Relaxed crystal structures

Fe3Zn3As4 (Im-3m), relaxed in r2SCAN+rVV10:
{"group": "Im-3m", "cell": {"a": 8.482}, "sites": [["Fe", "12e", 0.343, 0, 0], ["Zn", "12d", 0.25, 0, 0.5], ["As", "16f", 0.1642, 0.1642, 0.1642]]}

Fe3Zn3As4 (Pmmn), relaxed in r2SCAN+rVV10:
{"group": "Pmmn", "origin": 2, "cell": {"a": 4.049, "b": 3.965, "c": 23.079}, "sites": [["Zn", "2a", 0.25, 0.25, 0.9903], ["Zn", "2a", 0.25, 0.25, 0.1305], ["Zn", "2a", 0.25, 0.25, 0.6243], ["Fe", "2a", 0.25, 0.25, 0.2527], ["Fe", "2a", 0.25, 0.25, 0.7465], ["Fe", "2a", 0.25, 0.25, 0.4982], ["As", "2b", 0.25, 0.75, 0.0671], ["As", "2b", 0.25, 0.75, 0.8068], ["As", "2b", 0.25, 0.75, 0.3131], ["As", "2b", 0.25, 0.75, 0.5603]]}

Fe3Zn3As4 (P-4m2), relaxed in r2SCAN+rVV10:
{"group": "P-4m2", "cell": {"a": 8.087, "c": 11.293}, "sites": [["Fe", "4j", 0.2573, 0, 0.8782], ["Fe", "4k", 0.2669, 0.5, 0.8967], ["Fe", "4k", 0.2485, 0.5, 0.118], ["Zn", "4k", 0.2589, 0.5, 0.627], ["Zn", "4j", 0.263, 0, 0.6178], ["Zn", "4j", 0.2518, 0, 0.3501], ["As", "2e", 0, 0, 0.2325], ["As", "2f", 0.5, 0.5, 0.2404], ["As", "2g", 0, 0.5, 0.245], ["As", "2g", 0, 0.5, 0.7731], ["As", "4h", 0.2394, 0.2394, 0], ["As", "4i", 0.2528, 0.2528, 0.5]]}

Fe3As2 (P-6m2), relaxed in r2SCAN+rVV10:
{"group": "P-6m2", "cell": {"a": 4.017, "c": 5.032}, "sites": [["Fe", "2g", 0, 0, 0.2528], ["Fe", "1e", "2/3", "1/3", 0], ["As", "1c", "1/3", "2/3", 0], ["As", "1f", "2/3", "1/3", 0.5]]}

Fe3Zn3As4 (Pmc21), relaxed in r2SCAN+rVV10:
{"group": "Pmc2_1", "cell": {"a": 11.534, "b": 4.231, "c": 6.869}, "sites": [["Fe", "2a", 0, 0.2174, 0], ["Fe", "4c", 0.1086, 0.3115, 0.3294], ["Zn", "2b", 0.5, 0.2275, 0.9059], ["Zn", "4c", 0.2918, 0.3184, 0.6509], ["As", "2a", 0, 0.2662, 0.6534], ["As", "2b", 0.5, 0.2694, 0.5603], ["As", "4c", 0.2143, 0.192, 0.982]]}

Zn3As2 (Cmcm), no spin, relaxed in r2SCAN+rVV10:
{"group": "Cmcm", "cell": {"a": 4.106, "b": 7.055, "c": 13.965}, "sites": [["As", "4a", 0, 0, 0], ["Zn", "8f", 0, 0.3326, 0.0746], ["As", "4c", 0, 0.3727, 0.25], ["Zn", "4c", 0, 0.0364, 0.25]]}

Fe3Zn3As4 (Cm), relaxed in r2SCAN+rVV10:
{"group": "Cm", "cell": {"a": 7.986, "b": 7.84, "c": 5.907, "beta": 91.59}, "sites": [["Fe", "2a", 0, 0, 0], ["Fe", "4b", 0.2262, 0.2402, 0.0094], ["Zn", "2a", 0.4834, 0, 0.9828], ["Zn", "4b", 0.2358, 0.2565, 0.4982], ["As", "2a", 0.2254, 0, 0.7311], ["As", "2a", 0.747, 0, 0.7602], ["As", "4b", 0.48, 0.254, 0.2473]]}

Fe3Zn3As4 (Pmm2), relaxed in r2SCAN+rVV10:
{"group": "Pmm2", "cell": {"a": 4.039, "b": 47.321, "c": 7.058}, "sites": [["As", "1a", 0, 0, 0.3333], ["As", "1c", 0.5, 0, 0.8331], ["Fe", "2g", 0, 0.0264, 0.0012], ["Fe", "2h", 0.5, 0.0264, 0.5003], ["As", "2g", 0, 0.0542, 0.667], ["As", "2h", 0.5, 0.054, 0.1649], ["Fe", "2g", 0, 0.053, 0.3346], ["Fe", "2h", 0.5, 0.0516, 0.833], ["Fe", "2g", 0, 0.0799, 0.0001], ["Fe", "2h", 0.5, 0.0797, 0.5001], ["As", "2g", 0, 0.1065, 0.3322], ["As", "2h", 0.5, 0.1066, 0.8328], ["Fe", "2g", 0, 0.1323, 0], ["Fe", "2h", 0.5, 0.1323, 0.5008], ["As", "2g", 0, 0.1558, 0.6708], ["As", "2h", 0.5, 0.1557, 0.1606], ["Fe", "2g", 0, 0.1602, 0.3355], ["Fe", "2h", 0.5, 0.1629, 0.8316], ["Fe", "2g", 0, 0.1848, 0.0022], ["Fe", "2h", 0.5, 0.1843, 0.4985], ["As", "2g", 0, 0.2137, 0.3331], ["As", "2h", 0.5, 0.2139, 0.8278], ["Zn", "2g", 0, 0.2332, 0.6755], ["Zn", "2h", 0.5, 0.233, 0.1518], ["Zn", "2g", 0, 0.2684, 0.3425], ["As", "2g", 0, 0.2854, 0.677], ["As", "2h", 0.5, 0.2853, 0.1588], ["Zn", "2g", 0, 0.3059, 0.0015], ["Zn", "2h", 0.5, 0.3035, 0.5013], ["Zn", "2g", 0, 0.3402, 0.6536], ["As", "2g", 0, 0.3577, -0.0117], ["As", "2h", 0.5, 0.3564, 0.4726], ["Zn", "2g", 0, 0.3778, 0.3178], ["Zn", "2h", 0.5, 0.3757, 0.8101], ["Zn", "2g", 0, 0.4126, -0.0342], ["As", "2g", 0, 0.4285, 0.3017], ["As", "2h", 0.5, 0.4294, 0.7908], ["Zn", "2g", 0, 0.4487, 0.6159], ["Zn", "2h", 0.5, 0.4471, 0.141], ["As", "1b", 0, 0.5, 0.6847], ["As", "1d", 0.5, 0.5, 0.1835], ["Zn", "1b", 0, 0.5, 0.3491], ["Zn", "1d", 0.5, 0.5, 0.8528]]}

Fe3Zn3As4 (P-6m2), relaxed in r2SCAN+rVV10:
{"group": "P-6m2", "cell": {"a": 4.048, "c": 83.863}, "sites": [["Fe", "2g", 0, 0, 0.0151], ["Fe", "2g", 0, 0, 0.0447], ["Fe", "2g", 0, 0, 0.0749], ["Fe", "2g", 0, 0, 0.1045], ["Fe", "2g", 0, 0, 0.1347], ["Fe", "2g", 0, 0, 0.1643], ["Fe", "2g", 0, 0, 0.1939], ["Fe", "1c", "1/3", "2/3", 0], ["Fe", "2h", "1/3", "2/3", 0.0599], ["Fe", "2h", "1/3", "2/3", 0.1193], ["Fe", "2h", "1/3", "2/3", 0.1807], ["As", "2h", "1/3", "2/3", 0.0299], ["As", "2h", "1/3", "2/3", 0.0897], ["As", "2h", "1/3", "2/3", 0.1498], ["As", "2h", "1/3", "2/3", 0.2098], ["As", "1e", "2/3", "1/3", 0], ["As", "2i", "2/3", "1/3", 0.0596], ["As", "2i", "2/3", "1/3", 0.12], ["As", "2i", "2/3", "1/3", 0.1776], ["As", "2i", "2/3", "1/3", 0.2494], ["As", "2g", 0, 0, 0.2913], ["As", "2h", "1/3", "2/3", 0.3327], ["As", "2i", "2/3", "1/3", 0.3745], ["As", "2g", 0, 0, 0.416], ["As", "2h", "1/3", "2/3", 0.458], ["As", "1f", "2/3", "1/3", 0.5], ["Zn", "2i", "2/3", "1/3", 0.2204], ["Zn", "2g", 0, 0, 0.256], ["Zn", "2i", "2/3", "1/3", 0.2787], ["Zn", "2h", "1/3", "2/3", 0.3039], ["Zn", "2i", "2/3", "1/3", 0.3388], ["Zn", "2h", "1/3", "2/3", 0.362], ["Zn", "2g", 0, 0, 0.387], ["Zn", "2h", "1/3", "2/3", 0.4213], ["Zn", "2g", 0, 0, 0.4453], ["Zn", "2i", "2/3", "1/3", 0.4706], ["Zn", "1d", "1/3", "2/3", 0.5]]}

Fe3Zn3As4 (C2/m), relaxed in r2SCAN+rVV10:
{"group": "C2/m", "cell": {"a": 27.646, "b": 3.849, "c": 5.944, "beta": 93.62}, "sites": [["Fe", "4i", 0.0787, 0, 0.4404], ["Fe", "4i", 0.2163, 0, 0.4868], ["Fe", "4i", 0.3546, 0, 0.5316], ["Zn", "4i", 0.1437, 0, 0.1522], ["Zn", "4i", 0.2868, 0, 0.2025], ["Zn", "4i", 0.4333, 0, 0.2466], ["As", "4i", 0.0091, 0, 0.7068], ["As", "4i", 0.145, 0, 0.7404], ["As", "4i", 0.285, 0, 0.787], ["As", "4i", 0.4222, 0, 0.8245]]}
